Relaxed surfaces of Th5Si4 (P6/mmm)

Miller indices refer to the conventional cell with roughly a = 11.1 Å, c = 4.2 Å. A slab's termination, or an adsorbate's site, needn't be the most stable one. Unless it was free, the lattice is the bulk crystal's, which may come from another functional.

A (10-10) slab (16 Si and 20 Th atoms), relaxed in r2SCAN with the first 17 atoms held:
36
Lattice="4.1971 0 0 0 11.0886 0 0 0 32.8096" pbc="T T F"
Th 2.099 2.772 12.612
Th 2.099 8.316 12.612
Th 0 5.544 13.38
Si 2.099 0 14.212
Si 2.099 4.317 15.288
Si 2.099 6.771 15.288
Th 0 2.052 15.397
Th 0 9.037 15.397
Th 2.099 0 17.413
Si 2.099 3.09 17.413
Th 0 5.544 17.413
Si 2.099 7.998 17.413
Th 0 2.052 19.429
Th 0 9.037 19.429
Si 2.099 4.317 19.538
Si 2.099 6.771 19.538
Si 2.099 0 20.614
Si 2.099 2.315 7.841
Si 2.099 8.774 7.841
Th 0 0 7.942
Th 2.099 5.544 7.875
Th 0 3.467 9.814
Th 0 7.622 9.814
Si 2.099 1.23 9.964
Si 2.099 9.859 9.964
Si 2.099 5.544 10.896
Th 0 0 11.862
Th 0 5.544 21.471
Th 2.099 2.793 22.184
Th 2.099 8.296 22.184
Th 0 0 23.078
Si 2.099 5.544 23.843
Si 2.099 1.291 24.855
Si 2.099 9.798 24.855
Th 0 3.472 24.965
Th 0 7.617 24.965

A (10-10) slab (16 Si and 20 Th atoms), relaxed in r2SCAN with the first 18 atoms held:
36
Lattice="4.1971 0 0 0 11.0886 0 0 0 33.9942" pbc="T T F"
Th 2.099 0 13.38
Si 2.099 3.09 13.38
Th 0 5.544 13.38
Si 2.099 7.998 13.38
Th 0 2.052 15.397
Th 0 9.037 15.397
Si 2.099 4.317 15.505
Si 2.099 6.771 15.505
Si 2.099 0 16.581
Th 0 5.544 17.413
Th 2.099 2.772 18.182
Th 2.099 8.316 18.182
Th 0 0 18.95
Si 2.099 5.544 19.782
Si 2.099 1.227 20.858
Si 2.099 9.862 20.858
Th 0 3.493 20.967
Th 0 7.596 20.967
Th 0 0 8.013
Th 2.099 2.747 8.595
Th 2.099 8.342 8.595
Th 0 5.544 9.477
Si 2.099 0 10.187
Si 2.099 4.294 11.228
Si 2.099 6.795 11.228
Th 0 2.023 11.358
Th 0 9.065 11.358
Th 2.099 5.544 22.917
Th 0 0 23.039
Si 2.099 2.453 23
Si 2.099 8.635 23
Si 2.099 1.188 25.041
Si 2.099 9.9 25.041
Th 0 3.458 25.109
Th 0 7.63 25.109
Si 2.099 5.544 25.838

A (21-31) slab (32 Si and 40 Th atoms), relaxed in r2SCAN with the first 33 atoms held:
72
Lattice="11.8564 0 0 -2.2138 13.7302 0 0 0 25.994" pbc="T T F"
Si 3.376 5.384 10.87
Si 3.714 11.491 10.863
Th 6.376 13.204 10.881
Th 2.972 8.432 11.184
Si -0.323 13.336 11.163
Th 1.486 2.806 11.321
Th 7.414 2.806 11.321
Th 6.307 9.671 11.321
Si 1.081 6.005 11.478
Th 9.643 10.91 11.457
Si 11.452 0.227 11.771
Th 6.238 6.138 11.76
Si 8.9 7.85 11.778
Th 4.752 0.512 11.897
Si 4.524 3.587 12.086
Th 1.122 11.073 12.693
Si -0.067 4.829 13.301
Th -0.295 7.905 13.489
Si 7.414 0.567 13.608
Th 10.076 2.279 13.626
Si 4.862 8.19 13.616
Si 3.376 2.411 13.908
Th 4.457 11.237 13.929
Th 2.972 5.611 14.066
Th 8.9 5.611 14.066
Th 7.793 12.476 14.066
Si 2.567 8.811 14.223
Th -0.728 13.715 14.203
Si 1.081 3.032 14.516
Th 7.724 8.943 14.505
Si -1.471 10.655 14.523
Th 6.238 3.317 14.642
Si 6.01 6.393 14.831
Si 6.624 13.022 7.852
Th 8.685 2.24 8.141
Si 1.863 2.519 8.21
Si 2.313 8.536 8.243
Th 4.795 10.461 8.278
Si 10.029 10.578 8.436
Th 1.537 5.563 8.579
Th 3.75 13.688 8.572
Si -0.38 3.071 8.727
Th 4.868 6.904 8.668
Th 9.607 13.7 8.677
Th 8.201 8.07 8.848
Si 7.735 11.131 8.986
Th 4.68 3.352 9.104
Si 7.336 5.001 9.066
Th 1.055 11.39 9.138
Si 3.007 0.699 9.254
Th -0.337 8.313 9.862
Si 10.309 2.026 10.583
Th 10.096 5.108 10.629
Th 4.917 0.239 15.759
Si 1.444 7.713 16.121
Th 1.204 10.762 16.237
Th -0.241 5.079 16.291
Si 8.886 3.364 16.388
Si 6.377 10.962 16.398
Th 8.154 0.244 16.523
Th 11.486 1.484 16.714
Si 4.857 5.243 16.719
Th 4.494 8.403 16.723
Th 10.384 8.452 16.811
Th 2.84 2.886 16.877
Si 4.08 11.501 16.975
Th 9.305 11.679 17.117
Si 2.598 5.929 17.194
Si -0.058 13.583 17.16
Th 7.668 6.131 17.263
Si 7.48 9.117 17.544
Th 6.302 2.952 17.925

A (11-20) slab (16 Si and 20 Th atoms), relaxed in r2SCAN with the first 16 atoms held:
36
Lattice="4.1971 0 0 0 19.206 0 0 0 25.8839" pbc="T T F"
Th 0 0 11.303
Th 0 4.033 11.303
Si 2.099 6.402 11.303
Th 2.099 9.603 11.303
Si 2.099 12.804 11.303
Th 0 15.173 11.303
Si 2.099 2.125 12.53
Si 2.099 17.081 12.53
Th 0 7.587 13.354
Th 0 11.619 13.354
Si 2.099 0 13.757
Th 2.099 4.802 14.075
Th 2.099 14.405 14.075
Si 2.099 9.603 14.393
Th 0 2.016 14.795
Th 0 17.19 14.795
Th 0 1.908 8
Th 0 17.298 8
Si 2.099 9.603 8.383
Th 2.099 4.784 8.525
Th 2.099 14.422 8.525
Si 2.099 0 8.952
Th 0 7.577 9.211
Th 0 11.629 9.211
Si 2.099 2.191 10.064
Si 2.099 17.015 10.064
Si 2.099 7.427 15.594
Si 2.099 11.779 15.594
Si 2.099 3.187 16.623
Si 2.099 16.019 16.623
Th 2.099 0 16.78
Th 0 9.603 16.941
Th 0 5.599 16.991
Th 0 13.607 16.991
Si 2.099 7.558 17.929
Si 2.099 11.648 17.929

A (20-21) slab (32 Si and 40 Th atoms), relaxed in r2SCAN with the first 29 atoms held:
72
Lattice="11.0886 0 0 5.5443 12.7546 0 0 0 27.9355" pbc="T T F"
Si 5.544 1.733 11.678
Th 11.089 11.323 11.657
Th 3.493 4.006 12.478
Th 7.596 4.006 12.478
Th 2.772 0.528 12.731
Th 8.316 0.528 12.731
Th 5.544 6.906 12.731
Si 8.635 6.906 12.731
Si 13.543 6.906 12.731
Th 7.596 9.805 12.984
Th 14.581 9.805 12.984
Th 11.089 2.488 13.805
Si 5.544 12.078 13.785
Si 9.862 5.305 14.13
Si 12.316 5.305 14.13
Th 11.089 8.287 14.311
Si 9.862 11.268 14.493
Si 12.316 11.268 14.493
Th 5.544 1.331 14.817
Si 5.544 4.496 14.838
Th 3.493 6.769 15.638
Th 7.596 6.769 15.638
Th 2.772 3.291 15.891
Th 8.316 3.291 15.891
Th 5.544 9.668 15.891
Si 8.635 9.668 15.891
Si 13.543 9.668 15.891
Th 7.596 12.567 16.144
Th 14.581 12.567 16.144
Si 1.178 0.046 7.926
Si 9.91 0.046 7.926
Th 11.089 2.779 8.138
Si 9.91 5.691 8.273
Si 12.267 5.691 8.273
Th 11.089 8.496 8.624
Si 11.089 11.536 8.668
Th 3.532 1.219 9.276
Th 7.557 1.219 9.276
Si 2.468 4.085 9.479
Si 8.62 4.085 9.479
Th 8.241 10.586 9.46
Th 13.937 10.586 9.46
Th 5.544 4.133 9.608
Th 3.406 7.023 9.89
Th 7.683 7.023 9.89
Si 5.544 9.261 10.635
Th 5.544 12.499 10.726
Si 1.247 2.536 10.963
Si 9.841 2.536 10.963
Th 11.089 5.511 11.165
Si 9.842 8.559 11.307
Si 12.335 8.559 11.307
Th 11.089 5.216 16.921
Si 11.089 2.043 16.972
Si 9.853 8.031 17.27
Si 12.325 8.031 17.27
Th 11.089 11.035 17.457
Si 4.297 1.268 17.714
Si 6.792 1.268 17.714
Th 5.544 4.101 17.855
Si 5.544 7.254 17.989
Th 7.68 9.531 18.711
Th 14.497 9.531 18.711
Th 2.715 6.084 19.045
Th 8.374 6.084 19.045
Si 8.617 12.364 19.016
Si 13.56 12.364 19.016
Th 5.544 12.438 19.102
Th 1.915 2.523 19.223
Th 9.174 2.523 19.223
Si 11.089 4.895 19.911
Th 11.089 7.83 19.919

A (11-21) slab (32 Si and 40 Th atoms), relaxed in r2SCAN with the first 27 atoms held:
72
Lattice="11.8564 0 0 -3.6995 11.2644 0 0 0 28.5708" pbc="T T F"
Si 4.862 3.091 11.897
Si 1.419 5.584 11.897
Si 2.567 3.545 12.638
Th 6.307 0.523 12.83
Th 7.724 3.79 12.83
Th -1.471 6.155 12.83
Th 4.457 6.155 12.83
Th 1.191 8.521 12.83
Si 6.348 8.766 13.022
Si 7.495 6.727 13.762
Si 4.053 9.22 13.762
Th 9.643 0.381 14.068
Th -2.647 9.28 14.068
Th 1.122 1.549 14.503
Si 10.385 3.427 14.503
Si 0.015 10.936 14.503
Th 4.457 2.717 14.938
Th 1.191 5.083 14.938
Si 6.348 5.142 15.243
Si 2.905 7.635 15.243
Si 4.053 5.597 15.984
Th 7.793 2.575 16.176
Th 9.209 5.842 16.176
Th 0.015 8.207 16.176
Th 5.943 8.207 16.176
Th 2.677 10.573 16.176
Si 7.834 10.818 16.368
Th 6.178 8.531 7.925
Si 8.808 7.037 7.972
Si 3.937 10.564 7.972
Th 10.034 1.005 8.378
Th -2.176 9.847 8.378
Si 3.401 1.071 8.642
Si -0.044 3.565 8.642
Si 1.074 1.483 9.318
Th 8.903 4.243 9.266
Th 1.253 9.783 9.266
Th 6.273 1.71 9.42
Th -0.333 6.493 9.42
Th 2.933 4.05 9.568
Si 4.79 6.615 9.706
Si 5.963 4.617 10.348
Si 2.526 7.106 10.348
Th 7.73 7.235 10.778
Th 4.462 9.602 10.778
Si 8.883 1.419 11.118
Si -1.423 8.883 11.118
Th 7.781 10.746 11.148
Th 2.968 0.661 11.632
Th -0.298 3.026 11.632
Si 9.233 0 17.108
Si -2.881 8.771 17.108
Th 2.538 0.075 17.363
Th -0.721 2.435 17.363
Th 2.572 3.552 17.808
Si 5.227 1.7 17.864
Si -0.015 5.496 17.864
Th 5.896 4.801 18.262
Th 2.721 7.1 18.262
Si 7.847 7.215 18.662
Si 4.406 9.706 18.662
Si 5.585 7.712 19.262
Th 7.881 1.35 19.446
Th -1.176 7.909 19.446
Th 7.443 10.278 19.417
Th 9.31 4.6 19.603
Th 1.465 10.281 19.603
Si 1.143 1.578 19.687
Si 10.695 2.015 20.37
Si -1.423 10.79 20.37
Th 3.988 2.014 20.483
Th 0.669 4.417 20.483

A (0001) slab (24 Si and 30 Th atoms), relaxed in r2SCAN with the first 18 atoms held:
54
Lattice="11.0886 0 0 -5.5443 9.603 0 0 0 26.1128" pbc="T T F"
Si 2.454 0 12.007
Th 5.544 0 12.007
Si 8.635 0 12.007
Si -1.227 2.125 12.007
Si 1.227 2.125 12.007
Si 5.544 3.201 12.007
Th -2.772 4.802 12.007
Th 2.772 4.802 12.007
Si 0 6.402 12.007
Si -4.317 7.478 12.007
Si 4.317 7.478 12.007
Th 0 0 14.106
Th 3.493 2.016 14.106
Th 7.596 2.016 14.106
Th 0 4.033 14.106
Th 5.544 5.57 14.106
Th -2.052 7.587 14.106
Th 2.052 7.587 14.106
Th 5.544 0 7.688
Th -2.772 4.802 7.688
Th 2.772 4.802 7.688
Si 2.398 0 7.785
Si 8.69 0 7.785
Si -1.199 2.077 7.785
Si 1.199 2.077 7.785
Si -4.345 7.526 7.785
Si 4.345 7.526 7.785
Si 5.544 3.201 7.971
Si 0 6.402 7.971
Th 0 0 9.875
Th 3.485 2.012 9.938
Th 7.604 2.012 9.938
Th 0 4.024 9.938
Th 5.544 5.579 9.938
Th -2.059 7.591 9.938
Th 2.059 7.591 9.938
Th 5.544 0 16.142
Th -2.772 4.802 16.142
Th 2.772 4.802 16.142
Si 2.468 0 16.199
Si 8.621 0 16.199
Si -1.234 2.137 16.199
Si 1.234 2.137 16.199
Si 5.544 3.201 16.243
Si 0 6.402 16.243
Si -4.31 7.466 16.199
Si 4.31 7.466 16.199
Th 0 0 18.096
Th 3.474 2.006 18.143
Th 7.614 2.006 18.143
Th 0 4.012 18.143
Th 5.544 5.591 18.143
Th -2.07 7.597 18.143
Th 2.07 7.597 18.143

A (21-30) slab (24 Si and 30 Th atoms), relaxed in r2SCAN with the first 21 atoms held:
54
Lattice="4.1971 0 0 0 29.3377 0 0 0 26.3006" pbc="T T F"
Si 2.099 19.1 11.231
Th 2.099 11.526 11.44
Th 2.099 26.194 11.44
Si 2.099 3.951 11.648
Si 2.099 8.382 12.045
Si 2.099 21.419 12.035
Th 0 6.056 12.492
Si 2.099 29.114 12.451
Th 0 23.596 12.673
Th 0 13.893 13.073
Th 0 2.096 13.254
Th 2.099 16.764 13.254
Th 0 19.635 13.435
Th 0 9.933 13.835
Th 0 27.473 14.017
Si 2.099 4.414 14.058
Si 2.099 12.11 14.474
Si 2.099 25.147 14.464
Si 2.099 0.24 14.861
Th 2.099 7.334 15.069
Th 2.099 22.003 15.069
Th 2.099 0.815 7.992
Th 2.099 15.837 7.966
Si 2.099 22.715 8.169
Si 2.099 10.948 8.561
Si 2.099 27.225 8.599
Th 0 24.821 8.729
Si 2.099 18.646 8.897
Th 0 13.093 8.971
Th 0 20.929 9.541
Th 0 3.338 9.558
Th 2.099 6.227 9.626
Th 0 9.129 9.791
Th 0 28.724 10.243
Th 0 16.992 10.449
Si 2.099 23.321 10.436
Si 2.099 14.64 10.727
Si 2.099 1.584 10.813
Si 2.099 14.463 15.239
Si 2.099 2.558 15.614
Si 2.099 18.896 15.704
Si 2.099 10.22 16.071
Th 0 16.477 16.236
Th 0 4.701 16.401
Th 0 24.359 16.742
Th 0 0.832 16.854
Th 2.099 27.278 16.871
Th 0 12.597 16.967
Th 0 20.438 17.461
Si 2.099 14.773 17.563
Si 2.099 6.403 17.818
Th 0 8.691 17.822
Si 2.099 22.497 17.952
Si 2.099 10.803 18.34

A (21-31) slab (64 Si and 80 Th atoms), relaxed in r2SCAN:
144
Lattice="13.9076 0 0 3.7745 23.4104 0 0 0 26.6016" pbc="T T F"
Th 14.495 20.533 8.084
Si 6.734 10.98 8.5
Si 8.62 22.661 8.492
Th 11.583 22.362 8.727
Si 1.11 4.224 8.846
Si 9.148 5.627 8.814
Th 9.674 10.66 8.775
Si 3.015 15.94 8.842
Si 10.992 17.358 8.807
Th 2.625 1.477 8.865
Th 4.505 13.187 8.869
Si 3.791 8.002 9.048
Si 5.719 19.703 9.023
Th 14.032 17.092 9.127
Th 6.002 1.979 9.241
Th 12.204 5.458 9.174
Th 7.856 13.705 9.18
Th 13.01 1.99 9.254
Si 10.036 7.763 9.323
Th 6.926 7.919 9.289
Th 14.933 13.663 9.338
Si 12.028 19.467 9.306
Th 8.849 19.61 9.276
Th 15.492 10.181 9.414
Th 3.576 21.94 9.454
Si 4.684 10.182 9.602
Si 6.62 21.879 9.616
Si 14.509 23.149 9.613
Th 9.523 2.724 9.705
Th 4.125 5.018 9.722
Si 12.6 11.542 9.69
Th 11.407 14.422 9.735
Th 6.003 16.743 9.744
Si 7.165 4.788 9.837
Si 9.053 16.478 9.868
Th 3.051 18.745 10.207
Th 1.326 6.881 10.451
Th 12.268 8.799 11.218
Si 9.189 9.08 11.194
Si 11.063 20.786 11.187
Si 3.832 2.393 11.444
Si 5.717 14.093 11.438
Th 14.107 20.565 11.404
Si 11.775 3.66 11.475
Si 13.641 15.37 11.531
Th 6.928 11.157 11.55
Th 8.813 22.87 11.556
Si 6.238 6.064 11.734
Si 8.134 17.759 11.745
Th 0.918 3.601 11.81
Th 2.804 15.343 11.817
Th 1.565 0.128 11.892
Th 8.459 0.159 11.91
Th 9.473 5.975 11.923
Th 10.383 11.826 11.937
Th 3.415 11.871 11.873
Th 11.351 17.675 11.938
Si 12.748 5.847 12.049
Si 14.615 17.585 12.03
Th 4.185 8.349 12.083
Th 6.061 20.014 12.07
Si 15.169 9.514 12.315
Si 17.063 21.212 12.335
Th 12.002 0.731 12.352
Si 7.235 8.216 12.368
Th 13.881 12.429 12.377
Si 9.115 19.927 12.373
Th 6.681 3.131 12.53
Th 8.573 14.8 12.51
Si 9.772 2.862 12.677
Si 11.644 14.536 12.734
Th 3.784 5.026 13.275
Th 5.704 16.695 13.326
Si 11.751 7.186 13.868
Si 13.622 18.86 13.924
Th 14.821 6.921 14.092
Th 16.713 18.591 14.072
Si 0.372 1.794 14.229
Th 9.513 9.293 14.225
Si 2.252 13.506 14.234
Th 11.393 20.991 14.25
Si 6.332 0.51 14.266
Si 8.226 12.208 14.287
Th 3.426 1.707 14.532
Th 5.302 13.373 14.519
Si 8.779 4.137 14.572
Si 10.646 15.874 14.552
Th 12.044 4.047 14.664
Th 6.072 9.851 14.729
Th 13.012 9.895 14.664
Th 13.922 15.747 14.679
Th 7.922 21.594 14.71
Th 14.935 21.563 14.691
Th 6.683 6.379 14.785
Th 8.569 18.121 14.791
Si 1.353 3.963 14.856
Si 3.249 15.658 14.868
Th 4.448 22.262 15.045
Si 9.754 6.351 15.071
Th 2.559 10.564 15.052
Si 11.62 18.062 15.127
Th 9.287 1.157 15.198
Si 3.77 7.629 15.163
Si 5.655 19.329 15.158
Si 12.332 0.936 15.415
Si 14.206 12.642 15.408
Th 11.127 12.923 15.384
Th 8.161 14.84 16.15
Th 6.436 2.977 16.395
Si 14.342 5.244 16.733
Si 16.229 16.934 16.764
Th 3.484 4.979 16.857
Th 11.988 7.3 16.867
Si 10.794 10.179 16.912
Th 5.362 16.703 16.88
Th 13.872 18.998 16.896
Si 4.803 11.539 17
Si 12.66 21.983 16.989
Si 6.641 23.253 16.986
Th 9.685 23.192 17.147
Th 7.902 11.541 17.187
Th 0.638 2.111 17.326
Si 11.366 2.255 17.296
Th 8.461 8.059 17.264
Th 2.561 13.803 17.313
Si 13.359 13.959 17.279
Th 10.384 19.732 17.348
Th 1.631 8.017 17.422
Th 11.19 16.264 17.428
Th 3.485 19.743 17.361
Th 9.362 4.63 17.474
Si 3.768 2.019 17.579
Si 5.696 13.719 17.554
Th 4.982 8.534 17.732
Th 6.862 20.245 17.737
Si 12.403 4.364 17.795
Si 6.472 5.781 17.76
Th 13.721 11.062 17.826
Si 14.247 16.095 17.787
Si 8.378 17.498 17.755
Th 15.586 22.77 17.874
Si 2.753 10.742 18.101
Si 4.642 22.471 18.11
Th 8.899 1.189 18.517

A (11-21) slab (64 Si and 80 Th atoms), relaxed in r2SCAN:
144
Lattice="11.8564 0 0 -4.4573 22.5288 0 0 0 29.0056" pbc="T T F"
Th 9.881 2.734 7.914
Si 7.662 0.695 7.971
Si 0.648 4.234 7.962
Th 1.535 1.422 8.375
Th 5.598 21.515 8.414
Th 1.935 10.217 8.499
Th 5.232 12.603 8.546
Si 3.611 7.725 8.598
Si 7.068 10.207 8.633
Si -1.037 21.456 8.638
Si 7.392 18.954 8.678
Th 4.968 1.474 9.235
Th 0.692 7.06 9.223
Si 4.755 9.754 9.328
Si -3.35 21.053 9.318
Th 3.349 4.777 9.401
Th 8.482 12.778 9.44
Th 1.851 20.809 9.432
Th 9.878 9.536 9.524
Th 7.127 16.07 9.543
Th 4.518 18.405 9.499
Th 6.617 7.212 9.551
Th -1.492 18.46 9.572
Si 8.48 4.643 9.678
Si 0.356 15.899 9.75
Si 6.212 4.15 10.318
Si 9.65 6.639 10.34
Si -1.903 15.39 10.346
Si 1.553 17.89 10.315
Th 0.037 12.983 10.725
Th 3.216 15.261 10.737
Th 8.173 1.658 10.787
Th -0.432 4.038 10.772
Si 2.28 2.391 11.111
Si 0.681 9.871 11.104
Th 11.513 0.524 11.175
Th 3.338 11.716 11.206
Si 5.946 13.672 11.16
Si 4.452 21.126 11.155
Th 3.347 8.226 11.611
Th 6.62 10.604 11.639
Th -1.45 21.887 11.632
Th 7.142 19.53 11.662
Si 5.072 5.67 11.847
Si 8.532 8.185 11.865
Si -3.027 16.956 11.885
Si 0.442 19.456 11.867
Si 6.231 7.706 12.595
Si -1.858 19 12.614
Th 4.896 2.757 12.813
Th 2.202 5.101 12.818
Th 8.135 5.125 12.792
Th -0.475 7.482 12.813
Th -1.887 10.77 12.799
Th 8.58 14.042 12.846
Th -0.003 16.388 12.831
Th 5.915 16.408 12.81
Th 1.873 22.019 12.83
Th 3.263 18.753 12.852
Si 10.053 2.506 13.04
Si 1.882 13.759 13.021
Si -0.415 13.324 13.724
Si 3.021 15.808 13.725
Si 7.763 2.063 13.775
Si -0.678 4.541 13.775
Th 1.077 1.99 14.086
Th 1.453 10.881 14.064
Th 4.731 13.258 14.081
Th 5.203 22.154 14.104
Si 3.761 0.355 14.508
Si 2.182 7.811 14.498
Th 4.784 9.704 14.503
Si 7.408 11.597 14.497
Si 5.934 19.098 14.509
Th -3.299 20.991 14.502
Th 4.866 6.176 14.92
Th 8.139 8.54 14.902
Th -3.245 17.437 14.925
Th 0.033 19.814 14.942
Si 6.621 3.625 15.23
Si 10.037 6.103 15.23
Si -1.535 14.887 15.281
Si 1.901 17.371 15.281
Si 7.746 5.66 15.966
Si -0.396 16.936 15.985
Th 6.418 0.684 16.193
Th 9.664 3.041 16.213
Th 3.741 3.065 16.188
Th 1.047 5.409 16.192
Th -0.387 8.675 16.175
Th -1.777 11.942 16.154
Th 1.488 14.307 16.175
Th 7.427 14.287 16.196
Th 4.762 16.653 16.159
Th 3.372 19.925 16.207
Si 11.569 0.46 16.41
Si 3.343 11.694 16.392
Si 1.044 11.239 17.138
Si 4.513 13.739 17.12
Si 4.81 22.51 17.141
Si 0.871 2.496 17.159
Th 6.2 11.165 17.343
Th 2.936 8.808 17.373
Th 6.722 20.091 17.366
Th -1.861 22.469 17.394
Th 6.287 7.642 17.831
Si 7.396 17.023 17.846
Th -1.853 18.979 17.799
Si 3.663 5.775 17.895
Si 8.89 9.568 17.851
Si 0.805 20.824 17.902
Th 6.375 4.128 18.234
Th 9.627 6.508 18.218
Th -1.731 15.434 18.269
Th 1.449 17.712 18.28
Si 8.15 1.527 18.666
Si -0.269 4.016 18.687
Si -0.067 12.805 18.691
Si 3.389 15.305 18.659
Si 9.319 3.523 19.327
Si 1.13 14.796 19.255
Th 2.978 12.235 19.434
Th 11.183 0.954 19.454
Th 8.824 12.29 19.506
Th 6.215 14.625 19.463
Th 3.464 21.159 19.481
Th 2.594 3.389 19.604
Th -0.365 9.885 19.574
Th 4.86 17.917 19.566
Si 4.836 9.642 19.688
Si -3.269 20.941 19.678
Th 5.251 1.106 19.782
Th 0.975 6.692 19.771
Si 5.95 11.741 20.328
Si 2.333 0.441 20.408
Si 2.523 9.239 20.368
Si 6.274 20.488 20.372
Th 8.11 18.092 20.459
Th -0.45 20.478 20.507
Th 4.408 6.744 20.63
Th 7.744 9.18 20.592
Si 5.295 3.932 21.043
Si 10.137 7.471 21.035
Th 7.919 5.432 21.092
